Relaxed structures: P63/mmc TiSe(10-10) on I4/mmm MoSi2(001)

4 cells of TiSe(10-10) on 9 of MoSi2(001), with [2-423] along [100]; the film is strained by +0.4% and −0.7% in the plane and +0.1% along its normal. The learned potential PET-MAD placed the film on the substrate, for up to three pairs of terminations. DFT then relaxed up to 6 Å on each side of the interface, with the rest of the substrate held and the rest of the film rigid, and the same atoms of each slab alone.

The interface (27 Mo, 32 Se, 54 Si and 32 Ti atoms), relaxed in r2SCAN+rVV10:
145
Lattice="9.5937 0 0 0 9.5937 0 0 0 36" pbc="T T F"
Si 1.601 1.596 6.556
Si 4.799 1.596 6.556
Si 7.997 1.596 6.556
Si 1.601 4.794 6.556
Si 4.799 4.794 6.556
Si 7.997 4.794 6.556
Si 1.601 7.992 6.556
Si 4.799 7.992 6.556
Si 7.997 7.992 6.556
Mo 0 3.196 7.796
Mo 3.198 3.196 7.796
Mo 6.396 3.196 7.796
Mo 0 6.394 7.796
Mo 3.198 6.394 7.796
Mo 6.396 6.394 7.796
Mo 0 9.592 7.796
Mo 3.198 9.592 7.796
Mo 6.396 9.592 7.796
Si 1.599 1.598 9.052
Si 4.797 1.598 9.052
Si 7.995 1.598 9.052
Si 1.599 4.795 9.052
Si 4.797 4.795 9.052
Si 7.995 4.795 9.052
Si 1.599 7.993 9.052
Si 4.797 7.993 9.052
Si 7.995 7.993 9.052
Si 0 0 10.356
Si 3.198 0 10.356
Si 6.396 0 10.356
Si 0 3.198 10.356
Si 3.198 3.198 10.356
Si 6.396 3.198 10.356
Si 0 6.396 10.356
Si 3.198 6.396 10.356
Si 6.396 6.396 10.356
Mo 1.599 1.599 11.627
Mo 4.797 1.599 11.627
Mo 7.995 1.599 11.627
Mo 1.599 4.797 11.627
Mo 4.797 4.797 11.627
Mo 7.995 4.797 11.627
Mo 1.599 7.995 11.627
Mo 4.797 7.995 11.627
Mo 7.995 7.995 11.627
Si 9.578 0 12.91
Si 0.003 3.195 12.914
Si 3.198 3.214 12.91
Si 6.396 3.215 12.933
Si 3.219 6.378 12.929
Si 6.384 6.407 12.934
Si 9.577 6.395 12.933
Si 3.203 9.589 12.907
Si 6.413 9.573 12.929
Si 1.598 1.6 14.231
Si 4.835 1.596 14.168
Si 1.602 7.957 14.168
Si 7.967 1.619 14.255
Si 1.579 4.824 14.255
Si 4.83 4.788 14.33
Si 7.981 4.811 14.262
Si 4.793 7.998 14.288
Si 8.003 7.962 14.329
Mo 3.188 0.009 15.431
Mo 3.219 3.147 15.439
Mo 0.051 9.573 15.439
Mo 6.416 0.041 15.536
Mo 6.408 3.202 15.548
Mo 3.156 6.375 15.535
Mo 9.589 6.384 15.549
Mo 0.002 3.197 15.6
Mo 6.348 6.443 15.759
Si 4.751 1.543 16.597
Si 1.655 8.039 16.597
Si 7.962 4.828 16.745
Si 8.241 1.443 16.777
Si 1.756 4.549 16.779
Si 1.556 1.644 16.935
Si 4.68 8.112 16.914
Si 4.442 4.844 17.06
Si 7.947 8.347 17.058
Ti 9.571 3.22 18.525
Se 6.836 3.456 18.535
Se 9.334 5.954 18.535
Ti 6.062 6.73 18.54
Ti 6.867 0.818 18.738
Ti 2.378 5.924 18.74
Se 4.338 1.392 18.862
Se 1.805 8.454 18.862
Ti 1.884 1.314 19.628
Ti 4.233 8.558 19.644
Ti 4.5 3.819 19.733
Ti 8.972 8.29 19.733
Se 8.993 1.308 20.354
Se 1.888 3.798 20.354
Se 4.318 6.177 20.49
Se 6.614 8.473 20.49
Se 7.886 4.905 21.495
Se 3.029 0.169 21.599
Se 5.599 2.432 21.585
Se 0.766 7.191 21.586
Ti 0.569 0.02 22.346
Ti 3.177 2.628 22.345
Ti 5.417 4.811 22.408
Ti 7.98 7.374 22.407
Ti 7.985 2.636 22.649
Ti 3.233 7.431 22.553
Ti 5.36 9.558 22.553
Ti 0.56 4.805 22.65
Se 7.848 0.132 23.496
Se 0.781 2.415 23.473
Se 3.065 4.943 23.497
Se 5.567 7.224 23.511
Se 4.28 1.318 24.539
Se 6.678 3.717 24.539
Se 9.076 6.115 24.539
Se 1.881 8.514 24.539
Ti 1.909 1.29 25.549
Ti 4.307 3.688 25.549
Ti 6.706 6.086 25.549
Ti 9.104 8.485 25.549
Ti 6.649 1.346 25.551
Ti 9.048 3.745 25.551
Ti 1.852 6.143 25.551
Ti 4.251 8.542 25.551
Se 9.074 1.317 26.35
Se 1.879 3.716 26.35
Se 4.277 6.114 26.35
Se 6.676 8.512 26.35
Se 3.084 0.127 27.667
Se 5.482 2.525 27.667
Se 7.88 4.924 27.667
Se 0.685 7.322 27.667
Ti 0.55 0.265 28.252
Ti 8.021 2.386 28.253
Ti 2.949 2.663 28.252
Ti 0.826 4.784 28.253
Ti 5.347 5.061 28.252
Ti 3.224 7.183 28.253
Ti 7.745 7.46 28.252
Ti 5.623 9.581 28.253
Se 7.882 0.127 29.537
Se 0.687 2.525 29.537
Se 3.085 4.923 29.537
Se 5.483 7.322 29.537

The strained slab of P63/mmc TiSe(10-10) alone (32 Se and 32 Ti atoms), relaxed in r2SCAN+rVV10:
64
Lattice="9.5937 0 0 0 9.5937 0 0 0 24" pbc="T T F"
Se 4.295 1.3 6.468
Se 6.693 3.699 6.468
Se 9.091 6.097 6.468
Se 1.896 8.496 6.468
Ti 2.018 1.179 7.734
Ti 6.572 1.422 7.734
Ti 4.417 3.577 7.734
Ti 8.97 3.821 7.734
Ti 6.815 5.976 7.734
Ti 1.775 6.219 7.734
Ti 9.213 8.374 7.734
Ti 4.173 8.618 7.734
Se 9.091 1.3 8.284
Se 1.896 3.698 8.284
Se 4.294 6.097 8.284
Se 6.693 8.495 8.284
Se 3.092 0.099 9.63
Se 5.491 2.498 9.63
Se 7.889 4.896 9.63
Se 0.694 7.294 9.63
Ti 5.526 0.063 10.349
Ti 7.925 2.461 10.349
Ti 0.73 4.86 10.349
Ti 3.128 7.258 10.349
Ti 0.659 0.134 10.351
Ti 3.057 2.532 10.351
Ti 5.455 4.931 10.351
Ti 7.854 7.329 10.351
Se 7.889 0.099 11.435
Se 0.693 2.497 11.435
Se 3.092 4.896 11.435
Se 5.49 7.294 11.435
Se 4.293 1.298 12.5
Se 6.691 3.696 12.5
Se 9.09 6.095 12.5
Se 1.895 8.493 12.5
Ti 1.922 1.269 13.51
Ti 6.662 1.326 13.513
Ti 4.321 3.668 13.51
Ti 9.061 3.725 13.513
Ti 1.866 6.123 13.513
Ti 6.719 6.066 13.51
Ti 4.264 8.521 13.513
Ti 9.117 8.465 13.51
Se 9.087 1.297 14.312
Se 1.892 3.695 14.312
Se 4.29 6.094 14.312
Se 6.689 8.492 14.312
Se 3.097 0.106 15.629
Se 5.495 2.505 15.629
Se 7.894 4.903 15.629
Se 0.698 7.302 15.629
Ti 0.564 0.244 16.213
Ti 8.035 2.366 16.215
Ti 2.962 2.643 16.213
Ti 0.839 4.764 16.215
Ti 5.36 5.041 16.213
Ti 3.238 7.162 16.215
Ti 7.759 7.44 16.213
Ti 5.636 9.561 16.215
Se 7.895 0.106 17.499
Se 0.7 2.505 17.499
Se 3.098 4.903 17.499
Se 5.497 7.302 17.499
